Relaxed structures from a DFT study of the Σ57 (871)[-111] symmetric tilt grain boundary in bcc Mo

They can include metastable forms and reference structures, such as a clean host or a free molecule. Learned potentials proposed many of the starting structures, and made any amorphous part.

One form of the boundary (Mo112), relaxed in r2SCAN:
112
Lattice="2.7287 0 0 0 19.4227 0 0 0 33.4196" pbc="T T T"
Mo 1.587 15.843 0.227
Mo 0.676 18.39 0.573
Mo 2.501 1.516 0.877
Mo 1.6 4.075 1.093
Mo 0.691 6.649 1.287
Mo 2.51 9.219 1.555
Mo 1.586 11.769 1.902
Mo 0.67 14.296 2.259
Mo 2.474 16.871 2.631
Mo 1.58 0.004 2.969
Mo 0.701 2.544 3.223
Mo 2.546 5.1 3.384
Mo 1.624 7.681 3.578
Mo 0.683 10.25 3.924
Mo 2.462 12.72 4.338
Mo 1.534 15.271 4.608
Mo 0.631 17.936 5.043
Mo 2.519 1.075 5.385
Mo 1.675 3.625 5.563
Mo 0.777 6.18 5.622
Mo 2.58 8.767 5.853
Mo 1.487 11.108 6.537
Mo 0.545 13.61 6.711
Mo 2.34 16.205 6.865
Mo 1.58 19.123 7.521
Mo 0.836 2.297 7.815
Mo 2.683 4.895 7.802
Mo 1.759 7.446 7.766
Mo 2.201 12.008 8.975
Mo 1.318 14.606 8.988
Mo 0.394 17.158 9.024
Mo 0.216 9.412 9.269
Mo 0.976 6.494 9.925
Mo 1.909 3.899 10.078
Mo 0.122 1.397 10.253
Mo 1.215 18.478 10.936
Mo 0.311 13.336 11.227
Mo 2.142 15.891 11.168
Mo 1.155 10.787 11.405
Mo 1.995 8.225 11.747
Mo 0.169 5.56 12.181
Mo 1.098 3.008 12.451
Mo 2.047 0.539 12.866
Mo 0.26 17.392 13.212
Mo 1.181 14.812 13.406
Mo 2.065 12.255 13.567
Mo 0.216 9.715 13.821
Mo 1.109 7.16 14.159
Mo 2.034 4.585 14.531
Mo 0.221 2.058 14.888
Mo 1.145 18.931 15.235
Mo 2.056 16.36 15.503
Mo 0.236 13.786 15.697
Mo 1.137 11.227 15.913
Mo 2.04 8.679 16.217
Mo 0.223 6.132 16.563
Mo 1.141 3.58 16.936
Mo 2.053 1.032 17.283
Mo 0.228 17.907 17.587
Mo 1.129 15.348 17.802
Mo 2.037 12.774 17.997
Mo 0.219 10.203 18.265
Mo 1.143 7.654 18.612
Mo 2.059 5.127 18.969
Mo 0.255 2.551 19.34
Mo 1.148 19.419 19.679
Mo 2.028 16.879 19.933
Mo 0.183 14.322 20.094
Mo 1.105 11.742 20.288
Mo 2.046 9.173 20.633
Mo 0.266 6.703 21.048
Mo 1.195 4.152 21.318
Mo 2.098 1.487 21.753
Mo 0.209 18.347 22.095
Mo 1.951 13.243 22.332
Mo 1.053 15.798 22.273
Mo 0.149 10.656 22.563
Mo 1.242 8.315 23.247
Mo 2.184 5.812 23.421
Mo 0.389 3.217 23.574
Mo 1.149 0.299 24.231
Mo 0.97 11.976 24.476
Mo 0.046 14.528 24.512
Mo 1.892 17.126 24.525
Mo 2.334 2.265 25.734
Mo 1.41 4.817 25.697
Mo 0.528 7.415 25.684
Mo 2.513 10.011 25.979
Mo 1.753 12.929 26.635
Mo 0.82 15.524 26.788
Mo 2.606 18.026 26.963
Mo 1.513 0.944 27.646
Mo 0.587 3.531 27.877
Mo 2.418 6.087 27.937
Mo 1.574 8.636 28.115
Mo 0.733 11.198 28.457
Mo 2.559 13.863 28.891
Mo 1.63 16.415 29.161
Mo 0.681 18.884 29.576
Mo 2.469 2.031 29.921
Mo 1.547 4.611 30.116
Mo 0.664 7.168 30.277
Mo 2.513 9.708 30.53
Mo 1.619 12.263 30.869
Mo 0.695 14.838 31.241
Mo 2.507 17.365 31.598
Mo 1.583 0.492 31.944
Mo 0.673 3.063 32.212
Mo 2.493 5.636 32.407
Mo 1.592 8.195 32.623
Mo 0.689 10.744 32.927
Mo 2.506 13.291 33.273

One form of the boundary (Mo110), relaxed in r2SCAN:
110
Lattice="2.7287 0 0 0 19.4227 0 0 0 32.7443" pbc="T T T"
Mo 2.477 13.088 0.015
Mo 1.563 15.647 0.374
Mo 0.663 18.204 0.738
Mo 2.499 1.326 1.034
Mo 1.583 3.903 1.245
Mo 0.646 6.497 1.489
Mo 2.449 9.045 1.796
Mo 1.543 11.537 2.103
Mo 0.63 14.081 2.369
Mo 2.451 16.708 2.783
Mo 1.589 19.255 3.155
Mo 0.723 2.385 3.362
Mo 2.531 4.964 3.506
Mo 1.573 7.558 3.826
Mo 0.602 9.973 4.282
Mo 2.395 12.467 4.465
Mo 1.463 15.031 4.644
Mo 0.65 17.834 5.253
Mo 2.614 0.987 5.583
Mo 1.713 3.56 5.615
Mo 0.778 6.11 5.726
Mo 2.346 8.403 6.613
Mo 1.407 10.882 6.693
Mo 0.469 13.417 6.759
Mo 2.242 15.946 6.829
Mo 2.708 5.03 7.765
Mo 0.956 2.491 7.875
Mo 1.923 0.02 8.01
Mo 0.337 17.152 8.79
Mo 0.357 9.459 9.044
Mo 2.206 12.044 8.982
Mo 1.28 14.594 8.962
Mo 1.124 6.895 9.425
Mo 1.961 4.182 10
Mo 0.179 1.646 10.247
Mo 1.153 18.626 10.684
Mo 2.115 16.04 11.025
Mo 0.327 13.457 11.182
Mo 1.226 10.889 11.293
Mo 2.076 8.364 11.521
Mo 0.212 5.839 11.909
Mo 1.126 3.252 12.327
Mo 2.045 0.724 12.683
Mo 0.251 17.582 13.021
Mo 1.188 14.986 13.281
Mo 2.119 12.399 13.461
Mo 0.28 9.861 13.674
Mo 1.154 7.346 13.974
Mo 2.051 4.806 14.339
Mo 0.236 2.254 14.711
Mo 1.149 19.125 15.052
Mo 2.065 16.552 15.329
Mo 0.277 13.953 15.556
Mo 1.193 11.388 15.795
Mo 2.087 8.859 16.073
Mo 0.252 6.335 16.387
Mo 1.166 3.776 16.746
Mo 2.066 1.219 17.11
Mo 0.229 18.097 17.406
Mo 1.146 15.52 17.617
Mo 2.082 12.926 17.861
Mo 0.28 10.378 18.169
Mo 1.185 7.885 18.475
Mo 2.098 5.341 18.741
Mo 0.278 2.715 19.156
Mo 1.139 0.168 19.528
Mo 2.005 17.038 19.734
Mo 0.198 14.459 19.878
Mo 1.156 11.865 20.198
Mo 2.127 9.449 20.654
Mo 0.334 6.955 20.837
Mo 1.266 4.392 21.016
Mo 2.079 1.589 21.625
Mo 1.016 15.863 21.987
Mo 0.114 18.436 21.956
Mo 1.951 13.313 22.098
Mo 0.383 11.02 22.985
Mo 2.26 6.006 23.131
Mo 1.321 8.54 23.065
Mo 0.486 3.477 23.201
Mo 0.021 14.393 24.137
Mo 1.773 16.931 24.247
Mo 0.806 19.402 24.383
Mo 2.391 2.271 25.162
Mo 1.449 4.829 25.334
Mo 0.523 7.379 25.354
Mo 2.372 9.964 25.416
Mo 1.605 12.528 25.797
Mo 0.768 15.241 26.372
Mo 2.55 17.776 26.62
Mo 1.575 0.797 27.057
Mo 0.614 3.382 27.397
Mo 2.401 5.966 27.555
Mo 1.502 8.533 27.665
Mo 0.653 11.058 27.893
Mo 2.516 13.584 28.281
Mo 1.602 16.171 28.7
Mo 0.684 18.699 29.055
Mo 2.478 1.841 29.393
Mo 1.541 4.437 29.653
Mo 0.61 7.023 29.834
Mo 2.449 9.561 30.046
Mo 1.574 12.077 30.346
Mo 0.678 14.617 30.711
Mo 2.493 17.169 31.083
Mo 1.579 0.298 31.424
Mo 0.664 2.871 31.701
Mo 2.451 5.469 31.928
Mo 1.536 8.035 32.167
Mo 0.642 10.564 32.445

One form of the boundary (Mo106), relaxed in r2SCAN:
106
Lattice="2.7287 0 0 0 19.4227 0 0 0 31.5795" pbc="T T T"
Mo 1.986 16.203 0.023
Mo 1.057 18.72 0.314
Mo 0.147 1.851 0.533
Mo 1.99 4.452 0.903
Mo 1.144 6.976 1.273
Mo 0.292 9.511 1.505
Mo 2.101 12.086 1.676
Mo 1.125 14.703 2.017
Mo 0.138 17.134 2.482
Mo 1.922 0.221 2.65
Mo 0.997 2.789 2.808
Mo 0.195 5.554 3.378
Mo 2.168 8.121 3.73
Mo 1.274 10.69 3.771
Mo 0.336 13.244 3.895
Mo 1.888 15.546 4.801
Mo 0.009 1.161 4.935
Mo 0.946 18.039 4.878
Mo 1.787 3.693 4.997
Mo 2.26 12.177 5.931
Mo 0.505 9.637 6.032
Mo 1.471 7.166 6.165
Mo 2.61 4.879 6.967
Mo 0.828 2.325 7.137
Mo 2.63 16.613 7.225
Mo 1.751 19.198 7.163
Mo 0.668 14.048 7.599
Mo 1.501 11.343 8.164
Mo 2.446 8.806 8.403
Mo 0.696 6.359 8.849
Mo 1.669 3.763 9.196
Mo 2.609 1.18 9.359
Mo 0.777 18.04 9.478
Mo 1.624 15.521 9.705
Mo 2.482 13.003 10.084
Mo 0.654 10.423 10.486
Mo 1.574 7.889 10.829
Mo 2.532 5.306 11.174
Mo 0.752 2.701 11.456
Mo 1.675 0.124 11.649
Mo 2.559 17.012 11.868
Mo 0.7 14.503 12.169
Mo 1.578 11.982 12.518
Mo 2.477 9.439 12.853
Mo 0.686 6.859 13.166
Mo 1.632 4.257 13.483
Mo 2.577 1.676 13.756
Mo 0.754 18.55 13.991
Mo 1.644 16.006 14.273
Mo 2.519 13.485 14.61
Mo 0.663 10.969 14.928
Mo 1.564 8.411 15.19
Mo 2.509 5.804 15.482
Mo 0.743 3.219 15.812
Mo 1.672 0.703 16.104
Mo 2.581 17.571 16.323
Mo 0.739 14.971 16.693
Mo 1.585 12.446 17.063
Mo 2.437 9.912 17.295
Mo 0.627 7.336 17.466
Mo 1.603 4.72 17.806
Mo 2.59 2.289 18.271
Mo 0.807 19.202 18.44
Mo 1.732 16.634 18.598
Mo 2.534 13.869 19.167
Mo 0.56 11.302 19.52
Mo 1.455 8.732 19.561
Mo 2.393 6.179 19.684
Mo 0.84 3.877 20.591
Mo 1.782 1.383 20.667
Mo 2.72 18.262 20.724
Mo 0.941 15.73 20.786
Mo 0.469 7.246 21.721
Mo 2.224 9.786 21.822
Mo 1.258 12.257 21.955
Mo 0.118 14.544 22.756
Mo 1.901 17.098 22.927
Mo 0.977 0.225 22.953
Mo 0.098 2.81 23.015
Mo 2.06 5.374 23.388
Mo 1.228 8.08 23.953
Mo 0.283 10.617 24.192
Mo 2.033 13.063 24.639
Mo 1.06 15.66 24.986
Mo 0.12 18.243 25.149
Mo 1.952 1.383 25.268
Mo 1.105 3.902 25.495
Mo 0.246 6.419 25.874
Mo 2.074 9 26.275
Mo 1.155 11.534 26.619
Mo 0.196 14.117 26.964
Mo 1.977 16.722 27.246
Mo 1.054 19.299 27.438
Mo 0.17 2.411 27.658
Mo 2.029 4.92 27.958
Mo 1.151 7.441 28.308
Mo 0.252 9.984 28.643
Mo 2.043 12.564 28.956
Mo 1.097 15.166 29.272
Mo 0.152 17.747 29.546
Mo 1.974 0.873 29.781
Mo 1.085 3.417 30.063
Mo 0.21 5.937 30.399
Mo 2.066 8.454 30.718
Mo 1.165 11.011 30.98
Mo 0.22 13.619 31.272

One form of the boundary (Mo226), relaxed in r2SCAN:
226
Lattice="5.4573 0 0 0 19.4227 0 0 0 33.7195" pbc="T T T"
Mo 1.591 15.981 0.287
Mo 4.321 15.981 0.29
Mo 0.68 18.521 0.643
Mo 3.41 18.521 0.642
Mo 2.509 1.636 0.957
Mo 5.238 1.637 0.957
Mo 1.615 4.184 1.18
Mo 4.343 4.184 1.179
Mo 0.717 6.741 1.378
Mo 3.449 6.738 1.373
Mo 2.535 9.304 1.623
Mo 5.261 9.31 1.629
Mo 1.601 11.882 1.953
Mo 4.327 11.886 1.955
Mo 0.677 14.441 2.316
Mo 3.403 14.441 2.311
Mo 2.483 17.003 2.697
Mo 5.213 17.003 2.695
Mo 1.591 0.122 3.048
Mo 4.318 0.122 3.051
Mo 0.712 2.65 3.323
Mo 3.439 2.649 3.322
Mo 2.562 5.196 3.495
Mo 5.29 5.192 3.501
Mo 1.639 7.763 3.671
Mo 4.38 7.773 3.688
Mo 3.422 10.344 3.948
Mo 0.704 10.343 3.953
Mo 2.469 12.878 4.348
Mo 5.214 12.89 4.325
Mo 1.555 15.421 4.687
Mo 4.282 15.417 4.686
Mo 0.643 18.035 5.121
Mo 3.374 18.039 5.12
Mo 2.52 1.151 5.486
Mo 5.251 1.154 5.485
Mo 1.68 3.695 5.683
Mo 4.405 3.693 5.683
Mo 0.783 6.256 5.763
Mo 3.517 6.253 5.768
Mo 2.541 8.823 5.911
Mo 5.309 8.863 5.967
Mo 4.337 11.371 6.279
Mo 1.545 11.32 6.418
Mo 0.592 13.775 6.771
Mo 3.314 13.789 6.765
Mo 2.378 16.334 6.987
Mo 5.106 16.33 6.986
Mo 1.565 19.117 7.6
Mo 4.296 19.125 7.605
Mo 0.827 2.299 7.937
Mo 3.553 2.293 7.935
Mo 2.676 4.901 7.958
Mo 5.411 4.887 7.956
Mo 4.503 7.448 7.956
Mo 1.754 7.456 7.961
Mo 3.464 9.988 8.113
Mo 2.198 12.092 9.046
Mo 5.021 12.085 9.065
Mo 1.351 14.646 9.112
Mo 4.069 14.634 9.111
Mo 0.406 17.195 9.193
Mo 3.138 17.198 9.196
Mo 0.189 9.299 9.631
Mo 2.76 8.827 10.042
Mo 3.718 6.332 10.143
Mo 0.95 6.357 10.132
Mo 1.895 3.796 10.24
Mo 4.62 3.784 10.239
Mo 0.109 1.3 10.376
Mo 2.835 1.291 10.369
Mo 1.228 18.4 11.167
Mo 3.959 18.401 11.167
Mo 2.146 15.832 11.34
Mo 4.876 15.832 11.337
Mo 0.304 13.278 11.389
Mo 3.041 13.274 11.374
Mo 1.127 10.722 11.638
Mo 3.855 10.706 11.626
Mo 4.727 8.052 12.087
Mo 1.924 7.982 12.175
Mo 0.154 5.401 12.407
Mo 2.888 5.399 12.412
Mo 1.092 2.877 12.631
Mo 3.818 2.871 12.633
Mo 2.049 0.429 13.082
Mo 4.778 0.433 13.082
Mo 0.26 17.28 13.423
Mo 2.989 17.282 13.424
Mo 1.171 14.714 13.592
Mo 3.897 14.717 13.59
Mo 2.045 12.17 13.765
Mo 4.768 12.172 13.76
Mo 0.177 9.628 14.068
Mo 2.916 9.623 14.078
Mo 1.093 7.008 14.448
Mo 3.833 7.019 14.426
Mo 2.029 4.439 14.752
Mo 4.754 4.44 14.752
Mo 0.216 1.926 15.101
Mo 2.944 1.924 15.103
Mo 1.138 18.803 15.454
Mo 3.867 18.804 15.454
Mo 2.044 16.242 15.719
Mo 4.774 16.243 15.719
Mo 0.212 13.688 15.906
Mo 2.944 13.686 15.91
Mo 1.104 11.144 16.138
Mo 3.835 11.142 16.14
Mo 2.018 8.579 16.445
Mo 4.746 8.576 16.45
Mo 0.215 6 16.787
Mo 2.944 5.998 16.789
Mo 1.136 3.442 17.15
Mo 3.866 3.442 17.147
Mo 2.048 0.902 17.501
Mo 4.777 0.902 17.503
Mo 0.219 17.786 17.816
Mo 2.948 17.787 17.816
Mo 1.114 15.239 18.039
Mo 3.842 15.239 18.04
Mo 2.008 12.685 18.233
Mo 4.74 12.682 18.237
Mo 0.196 10.113 18.488
Mo 2.922 10.119 18.482
Mo 1.13 7.537 18.815
Mo 3.856 7.541 18.813
Mo 2.055 4.982 19.17
Mo 4.78 4.981 19.176
Mo 0.245 2.42 19.554
Mo 2.974 2.42 19.556
Mo 1.139 19.3 19.911
Mo 3.867 19.301 19.908
Mo 2.018 16.773 20.182
Mo 4.746 16.773 20.183
Mo 0.167 14.23 20.361
Mo 2.895 14.226 20.355
Mo 1.077 11.65 20.548
Mo 3.818 11.66 20.53
Mo 2.035 9.079 20.807
Mo 4.753 9.079 20.812
Mo 0.243 6.533 21.184
Mo 2.989 6.545 21.208
Mo 1.176 4.006 21.546
Mo 3.902 4.002 21.547
Mo 2.083 1.384 21.979
Mo 4.815 1.388 21.981
Mo 0.206 18.269 22.345
Mo 2.937 18.271 22.346
Mo 1.053 15.73 22.542
Mo 3.777 15.727 22.543
Mo 1.94 13.17 22.627
Mo 4.674 13.166 22.623
Mo 0.149 10.56 22.827
Mo 2.916 10.599 22.77
Mo 1.121 8.052 23.139
Mo 3.912 8.103 23.278
Mo 2.143 5.633 23.624
Mo 4.865 5.647 23.631
Mo 0.352 3.092 23.845
Mo 3.079 3.089 23.847
Mo 1.162 0.298 24.464
Mo 3.893 0.305 24.46
Mo 0.955 11.975 24.815
Mo 3.703 11.966 24.821
Mo 0.046 14.535 24.816
Mo 2.781 14.522 24.818
Mo 1.904 17.13 24.795
Mo 4.63 17.124 24.797
Mo 1.993 9.434 24.972
Mo 0.436 7.338 25.925
Mo 3.26 7.331 25.906
Mo 1.388 4.789 25.97
Mo 4.106 4.776 25.972
Mo 2.319 2.224 26.056
Mo 5.051 2.227 26.053
Mo 5.269 10.123 26.491
Mo 2.697 10.596 26.902
Mo 1.739 13.091 27.002
Mo 4.507 13.065 26.992
Mo 0.837 15.639 27.099
Mo 3.563 15.627 27.1
Mo 2.622 18.132 27.229
Mo 5.349 18.122 27.236
Mo 1.499 1.022 28.026
Mo 4.229 1.023 28.027
Mo 0.581 3.591 28.197
Mo 3.311 3.591 28.2
Mo 2.416 6.149 28.234
Mo 5.153 6.145 28.249
Mo 1.603 8.716 28.486
Mo 4.33 8.701 28.497
Mo 0.731 11.371 28.947
Mo 3.533 11.441 29.035
Mo 2.569 14.023 29.272
Mo 5.304 14.022 29.267
Mo 4.365 16.546 29.491
Mo 1.639 16.551 29.493
Mo 0.679 18.99 29.942
Mo 3.408 18.993 29.942
Mo 2.468 2.141 30.284
Mo 5.198 2.143 30.283
Mo 1.56 4.705 30.45
Mo 4.286 4.709 30.451
Mo 0.689 7.251 30.62
Mo 3.413 7.253 30.624
Mo 2.541 9.799 30.938
Mo 5.28 9.795 30.928
Mo 1.625 12.404 31.286
Mo 4.364 12.414 31.308
Mo 0.703 14.983 31.612
Mo 3.428 14.984 31.612
Mo 2.514 17.499 31.963
Mo 5.241 17.497 31.961
Mo 1.59 0.619 32.314
Mo 4.319 0.619 32.313
Mo 0.683 3.18 32.579
Mo 3.413 3.181 32.579
Mo 2.513 5.736 32.77
Mo 5.245 5.735 32.766
Mo 1.622 8.28 33
Mo 4.353 8.279 32.998
Mo 0.711 10.847 33.309
Mo 3.44 10.844 33.305
Mo 2.513 13.425 33.649
Mo 5.242 13.423 33.647

One form of the boundary (Mo106), relaxed in r2SCAN:
106
Lattice="2.7287 0 0 0 19.4227 0 0 0 31.6509" pbc="T T T"
Mo 0.57 14.355 0.104
Mo 2.402 16.881 0.461
Mo 1.481 0.02 0.882
Mo 0.548 2.614 1.315
Mo 2.332 5.186 1.692
Mo 1.423 7.711 1.939
Mo 0.523 10.253 2.065
Mo 2.363 12.803 2.209
Mo 1.471 15.372 2.499
Mo 0.581 17.936 2.859
Mo 2.399 1.083 3.267
Mo 1.46 3.659 3.72
Mo 0.51 6.139 4.132
Mo 2.322 8.665 4.271
Mo 1.418 11.222 4.355
Mo 0.531 13.801 4.495
Mo 2.378 16.465 4.873
Mo 1.532 19.013 5.237
Mo 0.662 2.171 5.653
Mo 2.311 4.57 6.385
Mo 1.375 7.101 6.521
Mo 0.467 9.672 6.563
Mo 2.296 12.24 6.611
Mo 1.393 14.809 6.696
Mo 0.636 17.69 7.295
Mo 2.61 0.819 7.574
Mo 0.378 5.619 8.831
Mo 2.226 8.257 8.813
Mo 1.34 10.829 8.813
Mo 0.437 13.355 8.819
Mo 2.251 15.852 8.798
Mo 1.177 2.981 9.15
Mo 2.007 0.304 9.93
Mo 0.383 17.331 10.581
Mo 1.318 14.722 10.937
Mo 2.23 12.178 11.02
Mo 1.277 7.066 11.117
Mo 0.396 9.625 11.064
Mo 2.135 4.527 11.303
Mo 0.278 2.033 11.754
Mo 1.242 18.912 12.399
Mo 2.201 16.296 12.867
Mo 0.406 13.685 13.158
Mo 1.306 11.119 13.282
Mo 2.197 8.575 13.363
Mo 0.348 6.054 13.512
Mo 1.229 3.554 13.823
Mo 2.136 1.041 14.288
Mo 0.354 17.866 14.77
Mo 1.293 15.254 15.173
Mo 2.221 12.679 15.438
Mo 0.393 10.133 15.577
Mo 1.278 7.597 15.701
Mo 2.159 5.068 15.929
Mo 0.326 2.542 16.286
Mo 1.248 19.403 16.708
Mo 2.181 16.809 17.141
Mo 0.397 14.237 17.518
Mo 1.305 11.712 17.764
Mo 2.206 9.17 17.89
Mo 0.366 6.62 18.034
Mo 1.258 4.05 18.324
Mo 2.147 1.486 18.684
Mo 0.329 18.339 19.093
Mo 1.269 15.764 19.546
Mo 2.219 13.284 19.957
Mo 0.406 10.758 20.097
Mo 1.31 8.201 20.18
Mo 2.198 5.621 20.32
Mo 0.351 2.958 20.698
Mo 1.196 0.41 21.063
Mo 2.066 17.252 21.479
Mo 0.418 14.852 22.211
Mo 1.354 12.322 22.346
Mo 0.432 7.183 22.436
Mo 2.262 9.751 22.389
Mo 1.336 4.614 22.521
Mo 2.093 1.732 23.121
Mo 0.118 18.604 23.399
Mo 0.477 3.571 24.624
Mo 2.292 6.067 24.644
Mo 1.388 8.594 24.638
Mo 0.502 11.166 24.639
Mo 2.351 13.804 24.656
Mo 1.551 16.442 24.975
Mo 0.722 19.119 25.756
Mo 2.346 2.092 26.406
Mo 1.41 4.701 26.763
Mo 0.499 7.245 26.846
Mo 2.333 9.798 26.89
Mo 1.451 12.357 26.943
Mo 0.594 14.896 27.128
Mo 2.45 17.39 27.579
Mo 1.487 0.511 28.225
Mo 0.527 3.126 28.692
Mo 2.323 5.737 28.983
Mo 1.423 8.303 29.107
Mo 0.532 10.848 29.189
Mo 2.381 13.369 29.338
Mo 1.5 15.869 29.648
Mo 0.593 18.382 30.114
Mo 2.375 1.557 30.595
Mo 1.436 4.169 30.998
Mo 0.507 6.744 31.263
Mo 2.335 9.29 31.402
Mo 1.451 11.826 31.527

The cleaved cell (Mo112), relaxed in r2SCAN:
112
Lattice="2.7287 0 0 0 19.4227 0 0 0 46.4196" pbc="T T F"
Mo 1.103 6.503 6.94
Mo 2.01 4.02 7.183
Mo 0.223 1.506 7.471
Mo 1.101 18.41 7.756
Mo 2.016 15.874 8.025
Mo 0.187 13.317 8.281
Mo 1.098 10.723 8.558
Mo 2.026 8.182 8.749
Mo 0.249 5.602 9.118
Mo 1.137 3.045 9.441
Mo 2.037 0.498 9.746
Mo 0.196 17.383 10.009
Mo 1.102 14.829 10.262
Mo 2.019 12.273 10.516
Mo 0.242 9.71 10.807
Mo 1.155 7.152 11.141
Mo 2.052 4.581 11.516
Mo 0.225 2.031 11.825
Mo 1.124 18.913 12.116
Mo 2.012 16.367 12.365
Mo 0.186 13.807 12.604
Mo 1.106 11.233 12.864
Mo 2.036 8.663 13.192
Mo 0.223 6.113 13.541
Mo 1.15 3.558 13.889
Mo 2.05 1.018 14.204
Mo 0.211 17.907 14.484
Mo 1.098 15.37 14.701
Mo 2.015 12.8 14.921
Mo 0.212 10.22 15.207
Mo 1.146 7.658 15.565
Mo 2.066 5.122 15.915
Mo 0.256 2.54 16.28
Mo 1.138 19.415 16.604
Mo 2.007 16.887 16.846
Mo 0.16 14.338 17.004
Mo 1.09 11.757 17.209
Mo 2.038 9.18 17.57
Mo 0.267 6.71 17.994
Mo 1.2 4.154 18.256
Mo 2.095 1.49 18.691
Mo 0.198 18.358 19.02
Mo 1.938 13.254 19.246
Mo 1.042 15.807 19.186
Mo 0.139 10.672 19.479
Mo 1.244 8.335 20.185
Mo 2.188 5.829 20.358
Mo 0.395 3.235 20.505
Mo 1.126 0.287 21.175
Mo 0.964 11.982 21.396
Mo 0.037 14.528 21.424
Mo 1.881 17.122 21.441
Mo 1.406 4.83 22.63
Mo 0.524 7.424 22.616
Mo 2.329 2.282 22.654
Mo 2.508 10.017 22.907
Mo 1.757 12.931 23.553
Mo 0.823 15.524 23.7
Mo 2.605 18.033 23.875
Mo 1.508 0.958 24.562
Mo 0.578 3.546 24.808
Mo 2.411 6.096 24.875
Mo 1.569 8.645 25.051
Mo 0.733 11.196 25.386
Mo 2.566 13.858 25.806
Mo 1.635 16.415 26.061
Mo 0.68 18.89 26.476
Mo 2.461 2.045 26.839
Mo 1.534 4.629 27.053
Mo 0.653 7.178 27.221
Mo 2.512 9.706 27.471
Mo 1.625 12.251 27.788
Mo 0.702 14.827 28.138
Mo 2.512 17.361 28.482
Mo 1.578 0.502 28.834
Mo 0.654 3.083 29.13
Mo 2.467 5.653 29.359
Mo 1.58 8.193 29.585
Mo 0.688 10.727 29.864
Mo 2.515 13.274 30.175
Mo 1.604 15.831 30.521
Mo 0.684 18.392 30.854
Mo 2.488 1.538 31.176
Mo 1.568 4.108 31.445
Mo 0.661 6.665 31.695
Mo 2.498 9.206 31.953
Mo 1.598 11.748 32.245
Mo 0.689 14.292 32.56
Mo 2.49 16.849 32.888
Mo 1.579 19.404 33.214
Mo 0.652 2.547 33.518
Mo 2.473 5.111 33.784
Mo 1.571 7.669 34.048
Mo 0.676 10.217 34.32
Mo 2.499 12.763 34.615
Mo 1.594 15.321 34.917
Mo 0.696 17.893 35.278
Mo 2.514 1.025 35.591
Mo 1.571 3.582 35.878
Mo 0.659 6.133 36.141
Mo 2.48 8.684 36.411
Mo 1.585 11.226 36.69
Mo 0.68 13.78 36.995
Mo 2.52 16.344 37.31
Mo 1.568 18.925 37.662
Mo 0.646 2.039 37.843
Mo 2.467 4.619 38.119
Mo 1.572 7.172 38.382
Mo 0.661 9.718 38.664
Mo 2.502 12.244 38.961
Mo 1.552 14.76 39.248
Mo 0.641 17.248 39.479

The cleaved cell (Mo112, net moment 0.2 μB), relaxed in r2SCAN:
112
Lattice="2.7287 0 0 0 19.4227 0 0 0 46.4196" pbc="T T F"
Mo 1.084 14.216 6.55
Mo 2.001 11.718 6.768
Mo 0.235 9.185 7.055
Mo 1.14 6.638 7.362
Mo 2.059 4.09 7.669
Mo 0.222 1.548 7.953
Mo 1.106 18.414 8.226
Mo 2.018 15.886 8.383
Mo 0.234 13.303 8.708
Mo 1.132 10.728 9.009
Mo 2.054 8.159 9.316
Mo 0.235 5.609 9.625
Mo 1.147 3.061 9.929
Mo 2.05 0.523 10.213
Mo 0.241 17.405 10.482
Mo 1.136 14.861 10.76
Mo 2.034 12.283 11.084
Mo 0.228 9.706 11.372
Mo 1.15 7.143 11.687
Mo 2.063 4.585 12.004
Mo 0.237 2.037 12.31
Mo 1.129 18.919 12.591
Mo 2.023 16.379 12.86
Mo 0.192 13.83 13.122
Mo 1.133 11.254 13.407
Mo 2.06 8.682 13.727
Mo 0.253 6.121 14.058
Mo 1.168 3.571 14.389
Mo 2.069 1.031 14.694
Mo 0.226 17.926 14.969
Mo 1.112 15.389 15.203
Mo 2.026 12.816 15.435
Mo 0.226 10.227 15.744
Mo 1.16 7.657 16.094
Mo 2.081 5.12 16.431
Mo 0.271 2.545 16.777
Mo 1.155 0.003 17.095
Mo 2.021 16.902 17.343
Mo 0.173 14.355 17.516
Mo 1.1 11.772 17.734
Mo 2.057 9.191 18.1
Mo 0.287 6.717 18.508
Mo 1.218 4.158 18.762
Mo 2.111 1.5 19.184
Mo 0.216 18.372 19.516
Mo 1.056 15.825 19.692
Mo 1.951 13.274 19.763
Mo 0.155 10.686 20.008
Mo 1.253 8.336 20.693
Mo 2.199 5.827 20.871
Mo 0.404 3.234 21.014
Mo 1.15 0.311 21.668
Mo 0.977 12.011 21.917
Mo 0.052 14.554 21.935
Mo 1.9 17.147 21.948
Mo 1.417 4.836 23.145
Mo 0.532 7.432 23.13
Mo 2.34 2.288 23.166
Mo 2.509 10.022 23.404
Mo 1.769 12.952 24.07
Mo 0.837 15.544 24.213
Mo 2.618 18.048 24.386
Mo 1.518 0.97 25.079
Mo 0.588 3.56 25.322
Mo 2.42 6.113 25.384
Mo 1.575 8.663 25.559
Mo 0.745 11.212 25.897
Mo 2.579 13.872 26.326
Mo 1.649 16.428 26.577
Mo 0.693 18.903 26.99
Mo 2.47 2.059 27.35
Mo 1.537 4.644 27.565
Mo 0.657 7.192 27.733
Mo 2.518 9.721 27.988
Mo 1.637 12.261 28.307
Mo 0.713 14.835 28.658
Mo 2.525 17.368 28.999
Mo 1.592 0.514 29.345
Mo 0.664 3.103 29.636
Mo 2.475 5.679 29.877
Mo 1.589 8.219 30.103
Mo 0.698 10.747 30.391
Mo 2.53 13.284 30.695
Mo 1.62 15.836 31.04
Mo 0.697 18.394 31.366
Mo 2.496 1.549 31.683
Mo 1.578 4.125 31.948
Mo 0.654 6.686 32.208
Mo 2.501 9.217 32.476
Mo 1.604 11.757 32.782
Mo 0.711 14.299 33.092
Mo 2.509 16.861 33.402
Mo 1.605 19.419 33.71
Mo 0.656 2.568 34.014
Mo 2.482 5.138 34.269
Mo 1.597 7.709 34.585
Mo 0.717 10.247 34.87
Mo 2.522 12.778 35.169
Mo 1.585 15.316 35.452
Mo 0.687 17.884 35.781
Mo 2.521 1.031 36.054
Mo 1.567 3.596 36.368
Mo 0.685 6.157 36.638
Mo 2.48 8.734 36.964
Mo 1.59 11.237 37.141
Mo 0.733 13.812 37.435
Mo 2.58 16.324 37.849
Mo 1.519 18.935 38.16
Mo 0.638 2.053 38.326
Mo 2.426 4.611 38.605
Mo 1.556 7.074 38.811
Mo 0.682 17.41 39.87
